Relaxed structures from a DFT study of interstitial Te inside the layer in free-standing monolayer GaTe

They can include metastable forms and reference structures, such as a clean host or a free molecule. Learned potentials proposed many of the starting structures, and made any amorphous part.

A slab (Ga72Te73, charge -1, net moment 1 μB), relaxed in rev-vdW-DF2:
145
Lattice="24.6431 0 0 -12.3216 21.3416 0 0 0 21" pbc="T T F"
Te 20.105 2.123 7.46
Te 0.284 2.318 7.604
Te -1.959 6.203 7.605
Te 16.312 2.345 8.049
Te 4.231 2.379 8.021
Te 8.247 2.372 8.031
Te 12.283 2.36 8.04
Te 6.217 5.944 8.016
Te 14.387 5.907 8.034
Te 2.127 5.97 8.035
Te 4.149 9.526 8.018
Te 8.244 9.502 8.048
Te 12.338 9.484 8.047
Te 16.442 9.461 8.013
Te 0.07 9.588 8.022
Te -6.159 13.034 8.024
Te -2.059 13.05 8.019
Te 14.378 13.043 8.044
Te 2.071 13.069 8.033
Te 10.275 13.056 8.047
Te -8.22 16.604 8.023
Te -4.119 16.592 8.036
Te 4.078 16.571 8.04
Te 8.202 16.619 8.033
Te 12.308 16.621 8.012
Te -6.155 20.146 8.017
Te -2.073 20.146 8.05
Te 2.001 20.125 8.041
Te 6.08 20.068 8.049
Te 18.538 5.846 8.109
Te 10.297 5.927 8.063
Te -4.096 9.446 8.053
Te 6.174 13.068 8.063
Te -0.018 16.586 8.05
Te -10.295 20.184 8.052
Te 10.225 20.243 8.108
Ga -0.879 4.236 9.114
Ga -0.026 0.2 9.244
Ga 20.398 0.161 9.203
Ga 18.554 3.355 9.206
Ga 2.095 3.522 9.202
Ga -3.946 6.989 9.249
Ga -0.009 7.165 9.204
Ga 4.118 0.002 9.284
Ga 8.2 0.001 9.314
Ga 10.272 3.548 9.336
Ga 14.326 3.535 9.332
Ga 6.23 3.577 9.313
Ga 8.249 7.128 9.321
Ga 12.363 7.11 9.324
Ga 16.464 7.08 9.294
Ga 4.182 7.156 9.288
Ga -2.046 10.677 9.284
Ga 2.106 10.72 9.315
Ga 6.19 10.692 9.321
Ga 10.295 10.686 9.323
Ga 14.406 10.658 9.308
Ga 18.491 10.651 9.291
Ga -8.205 14.233 9.301
Ga -4.111 14.219 9.306
Ga -0.006 14.214 9.316
Ga 4.102 14.235 9.337
Ga 8.232 14.265 9.324
Ga 12.327 14.259 9.308
Ga -6.17 17.785 9.305
Ga -2.071 17.775 9.32
Ga 2.037 17.767 9.327
Ga 6.118 17.752 9.332
Ga 10.257 17.829 9.294
Ga 14.362 17.801 9.29
Ga -0.023 21.336 9.327
Ga 4.058 21.313 9.303
Te 21.781 3.095 10.246
Ga 4.104 0.01 11.736
Ga -0.028 0.158 11.722
Ga 20.446 0.158 11.723
Ga 18.572 3.399 11.726
Ga 1.967 3.542 11.687
Ga -3.985 7.011 11.727
Ga -0.056 7.049 11.69
Ga 4.155 7.142 11.738
Ga 16.448 7.088 11.745
Ga -2.046 10.663 11.737
Ga 18.484 10.652 11.744
Ga 10.256 17.813 11.744
Ga 14.359 17.796 11.743
Ga 8.194 0.003 11.773
Ga 10.263 3.548 11.793
Ga 14.341 3.55 11.781
Ga 6.181 3.576 11.762
Ga 8.235 7.123 11.778
Ga 12.356 7.109 11.782
Ga 2.081 10.679 11.764
Ga 6.18 10.684 11.778
Ga 10.291 10.684 11.778
Ga 14.403 10.659 11.768
Ga -8.206 14.233 11.759
Ga -4.111 14.214 11.764
Ga -0.007 14.209 11.775
Ga 4.097 14.228 11.793
Ga 8.228 14.259 11.782
Ga 12.326 14.257 11.767
Ga -6.175 17.788 11.763
Ga -2.071 17.774 11.776
Ga 2.04 17.768 11.786
Ga 6.138 17.759 11.781
Ga -0.02 21.338 11.786
Ga 4.063 21.315 11.76
Ga 22.509 3.512 12.651
Te 18.538 5.849 12.906
Te 2.062 5.933 12.916
Te 10.229 20.244 12.903
Te 4.088 2.401 12.968
Te 16.393 2.35 13.016
Te -4.098 9.436 12.967
Te 0.016 9.456 12.971
Te 12.342 9.489 13.049
Te 16.451 9.459 13.044
Te -6.162 13.024 13.035
Te -2.062 13.02 13.043
Te 14.382 13.045 13.028
Te 10.282 13.057 13.049
Te -8.23 16.608 13.034
Te -4.128 16.587 13.042
Te 12.311 16.631 13.043
Te -2.081 20.147 13.05
Te 6.127 20.136 13.014
Te -10.307 20.19 12.964
Te -6.184 20.159 13.042
Te 8.202 2.369 13.065
Te 12.297 2.359 13.082
Te 6.176 5.941 13.052
Te 10.286 5.932 13.052
Te 14.401 5.923 13.066
Te 4.127 9.491 13.053
Te 8.236 9.497 13.053
Te 2.046 13.033 13.067
Te 6.173 13.056 13.052
Te -0.022 16.579 13.05
Te 4.084 16.584 13.083
Te 8.223 16.624 13.066
Te 2.018 20.135 13.062
Te 0.174 2.331 13.328
Te -2.001 6.101 13.331
Te 20.284 2.225 13.54

A slab (Ga72Te73, charge -2), relaxed in rev-vdW-DF2:
145
Lattice="24.6431 0 0 -12.3216 21.3416 0 0 0 21" pbc="T T F"
Te -9.961 19.979 7.433
Te -0.059 2.515 7.719
Te 10.114 20.136 7.72
Te 8.19 2.365 7.94
Te -6.13 13.018 7.921
Te 14.369 13.067 7.939
Te -4.064 16.574 7.948
Te -2.018 20.141 7.921
Te 12.304 2.375 7.958
Te 16.414 2.38 7.974
Te -2.07 5.883 8.035
Te 2.035 5.878 8.045
Te 6.132 5.9 7.965
Te 10.247 5.932 7.959
Te 14.357 5.938 7.961
Te 18.468 5.937 7.973
Te -4.098 9.468 7.955
Te 0.009 9.454 7.981
Te 4.106 9.466 7.974
Te 8.206 9.49 7.98
Te 12.308 9.502 7.959
Te 16.417 9.498 7.958
Te -2.028 13.018 7.961
Te 2.076 13.03 7.965
Te 6.177 13.053 7.975
Te 10.278 13.081 7.965
Te -8.163 16.564 7.978
Te 0.034 16.589 7.961
Te 4.139 16.607 7.982
Te 8.249 16.641 8.046
Te -6.106 20.129 7.979
Te 2.073 20.157 7.955
Te 6.192 20.193 8.036
Te 4.047 2.285 8.094
Te 20.52 2.38 8.099
Te 12.366 16.694 8.093
Ga -12.164 21.251 8.411
Ga 10.232 3.549 9.223
Ga 14.356 3.562 9.235
Ga 8.18 7.101 9.237
Ga 12.3 7.126 9.229
Ga 16.415 7.128 9.235
Ga -2.045 10.647 9.24
Ga -6.147 10.669 9.216
Ga 2.057 10.657 9.245
Ga 6.148 10.678 9.246
Ga 10.263 10.707 9.237
Ga 14.364 10.706 9.223
Ga -8.182 14.201 9.221
Ga -4.091 14.208 9.221
Ga 0.021 14.216 9.233
Ga 4.121 14.232 9.246
Ga -6.116 17.758 9.242
Ga -2.028 17.781 9.221
Ga 2.078 17.789 9.24
Ga -4.068 21.327 9.221
Ga 0.009 21.33 9.217
Ga 16.435 0.004 9.258
Ga 1.931 3.449 9.294
Ga 6.131 3.521 9.256
Ga 18.439 3.582 9.285
Ga -0.027 7.084 9.283
Ga 4.093 7.09 9.267
Ga 20.536 7.106 9.257
Ga 8.228 14.252 9.267
Ga 12.338 14.272 9.256
Ga 6.173 17.823 9.284
Ga -10.164 17.95 9.269
Ga 10.301 17.946 9.294
Ga -8.305 21.169 9.27
Ga 20.653 0.017 9.379
Ga 22.634 3.448 9.377
Te -11.485 20.86 10.83
Ga 23.227 0.818 11.291
Ga 16.373 0.004 11.711
Ga 6.108 3.514 11.707
Ga 10.221 3.55 11.681
Ga 14.341 3.567 11.692
Ga 18.419 3.594 11.734
Ga -0.017 7.109 11.741
Ga 4.078 7.088 11.72
Ga 8.176 7.1 11.696
Ga 12.294 7.13 11.684
Ga 16.403 7.138 11.692
Ga 20.505 7.159 11.711
Ga -6.155 10.684 11.671
Ga -2.048 10.657 11.698
Ga 2.058 10.666 11.702
Ga 6.147 10.679 11.704
Ga 10.261 10.711 11.696
Ga 14.358 10.715 11.681
Ga -8.167 14.202 11.67
Ga -4.093 14.211 11.68
Ga 0.017 14.218 11.689
Ga 4.114 14.226 11.703
Ga 8.223 14.267 11.72
Ga 12.333 14.295 11.707
Ga -6.122 17.762 11.701
Ga -2.032 17.78 11.681
Ga 2.068 17.787 11.699
Ga 6.157 17.802 11.742
Ga -4.062 21.313 11.671
Ga -0.009 21.33 11.671
Ga 1.85 3.416 11.767
Ga -10.14 17.968 11.783
Ga 10.288 18.033 11.767
Ga -8.309 21.14 11.784
Ga -2.037 3.646 11.853
Ga 8.143 21.283 11.854
Te 4.038 2.286 12.888
Te 12.285 2.369 12.945
Te 16.413 9.518 12.945
Te 12.361 16.703 12.887
Te 8.196 2.349 12.964
Te 16.368 2.384 12.993
Te 20.459 2.416 12.984
Te 2.038 5.88 12.962
Te 6.142 5.9 12.986
Te 10.248 5.928 12.955
Te 14.344 5.946 12.959
Te 18.441 5.975 12.993
Te -4.131 9.521 12.977
Te 0.01 9.499 12.987
Te 4.106 9.477 12.982
Te 8.211 9.487 12.956
Te 12.312 9.503 12.955
Te -6.133 13.017 12.968
Te -2.036 13.033 12.958
Te 2.065 13.036 12.974
Te 6.167 13.047 12.982
Te 10.283 13.073 12.986
Te 14.386 13.07 12.964
Te -8.138 16.512 12.951
Te -4.059 16.571 12.959
Te 0.017 16.589 12.958
Te 4.101 16.583 12.988
Te 8.249 16.638 12.962
Te -6.047 20.133 12.952
Te -2.018 20.144 12.968
Te 2.01 20.158 12.977
Te -2.119 6.072 13.056
Te 6.002 20.141 13.057
Te -0.121 2.516 13.289
Te 10.083 20.191 13.288
Te -9.803 19.888 13.567
